Relaxed surfaces of PrIn2Sn (P4/mmm)

Miller indices refer to the conventional cell with roughly a = 4.7 Å, c = 4.7 Å. A slab's termination, or an adsorbate's site, needn't be the most stable one. Unless it was free, the lattice is the bulk crystal's, which may come from another functional.

A (111) slab (12 In, 6 Pr and 6 Sn atoms), relaxed in r2SCAN:
24
Lattice="6.5966 0 0 3.2983 5.8972 0 0 0 29.2309" pbc="T T F"
In 1.594 1.176 7.657
In 5.003 1.176 7.657
Sn 3.298 4.248 7.721
Pr 6.597 4.137 7.942
Sn 6.597 2.26 10.535
In 4.897 5.251 10.482
In 8.296 5.251 10.482
Pr 3.298 2.272 10.587
Sn 3.298 0.35 13.227
Pr 6.597 0.375 13.268
In 4.936 3.314 13.266
In 8.257 3.314 13.266
In 1.661 1.464 15.964
In 4.936 1.464 15.964
Sn 3.298 4.429 16.003
Pr 6.597 4.404 15.963
Pr 3.298 2.506 18.644
Sn 6.597 2.518 18.696
In 4.998 5.425 18.749
In 8.195 5.425 18.749
Pr 6.597 0.641 21.289
Sn 3.298 0.53 21.51
In 5.003 3.602 21.574
In 8.19 3.602 21.574

A (001) slab (6 In, 3 Pr and 3 Sn atoms), relaxed in r2SCAN with the first 4 atoms held:
12
Lattice="4.6645 0 0 0 4.6645 0 0 0 27.7814" pbc="T T F"
Pr 0 0 12.669
Sn 2.332 2.332 12.669
In 2.332 0 15.113
In 0 2.332 15.113
Sn 2.332 2.332 7.803
Pr 0 0 7.949
In 2.332 0 10.253
In 0 2.332 10.253
Pr 0 0 17.427
Sn 2.332 2.332 17.728
In 2.332 0 20.132
In 0 2.332 20.132

A (221) slab (28 In, 14 Pr and 14 Sn atoms), relaxed in r2SCAN:
56
Lattice="6.5966 0 0 0 20.637 0 0 0 26.4984" pbc="T T F"
Sn 0 19.351 7.83
Pr 3.298 19.477 7.958
In 1.684 16.671 8.519
In 4.913 16.671 8.519
In 1.529 6.383 8.592
In 5.067 6.383 8.592
Sn 0 3.626 9.074
Sn 3.298 13.901 9.23
Pr 3.298 3.561 9.393
Pr 0 13.941 9.534
In 1.583 0.77 9.961
In 5.014 0.77 9.961
In 1.64 11.093 10.023
In 4.956 11.093 10.023
Sn 0 8.395 10.568
Pr 3.298 8.267 10.895
Sn 3.298 18.522 10.966
Pr 0 18.558 11.066
In 1.6 5.369 11.604
In 4.997 5.369 11.604
In 1.71 15.717 11.686
In 4.887 15.717 11.686
Pr 0 2.504 12.413
Sn 3.298 2.543 12.408
Sn 0 12.814 12.551
Pr 3.298 12.895 12.593
In 1.649 9.999 13.249
In 4.947 9.999 13.249
In 1.649 20.317 13.249
In 4.947 20.317 13.249
Pr 0 7.102 13.905
Sn 3.298 7.184 13.947
Sn 0 17.454 14.09
Pr 3.298 17.494 14.086
In 1.589 4.281 14.812
In 5.008 4.281 14.812
In 1.698 14.628 14.895
In 4.898 14.628 14.895
Pr 3.298 1.439 15.432
Sn 0 1.476 15.533
Pr 0 11.731 15.604
Sn 3.298 11.603 15.93
In 1.658 8.904 16.476
In 4.939 8.904 16.476
In 1.716 19.227 16.538
In 4.881 19.227 16.538
Pr 3.298 6.057 16.964
Pr 0 16.436 17.106
Sn 0 6.097 17.269
Sn 3.298 16.371 17.425
In 1.769 13.615 17.907
In 4.828 13.615 17.907
In 1.614 3.327 17.979
In 4.982 3.327 17.979
Pr 0 0.521 18.54
Sn 3.298 0.647 18.669

A (101) slab (20 In, 10 Pr and 10 Sn atoms), relaxed in r2SCAN:
40
Lattice="6.7569 0 0 0 9.329 0 0 0 32.4337" pbc="T T F"
In 1.709 6.997 7.955
Sn 5.44 6.997 8.046
In 0.24 0.027 9.289
In 0.24 4.638 9.289
Pr 3.588 4.745 9.599
Pr 3.588 9.248 9.599
In 5.441 2.332 10.961
Sn 1.994 2.332 11.078
Sn 1.875 6.997 11.189
In 5.448 6.997 11.188
In 3.759 0.023 12.842
In 3.759 4.641 12.842
Pr 0.371 0.041 12.896
Pr 0.371 4.623 12.896
In 2.124 2.332 14.532
Sn 5.475 2.332 14.518
In 2.11 6.997 14.512
Sn 5.5 6.997 14.54
In 0.475 0 16.217
Pr 3.854 0 16.217
In 0.475 4.665 16.217
Pr 3.854 4.665 16.217
Sn 2.207 2.332 17.894
In 5.598 2.332 17.921
Sn 2.232 6.997 17.915
In 5.583 6.997 17.902
Pr 0.58 4.706 19.537
Pr 0.58 9.288 19.537
In 3.948 4.688 19.591
In 3.948 9.306 19.591
In 2.26 2.332 21.245
Sn 5.833 2.332 21.245
Sn 5.713 6.997 21.356
In 2.267 6.997 21.473
Pr 4.119 0.081 22.835
Pr 4.119 4.584 22.835
In 0.71 4.691 23.144
In 0.71 9.302 23.144
Sn 2.267 2.332 24.388
In 5.998 2.332 24.479
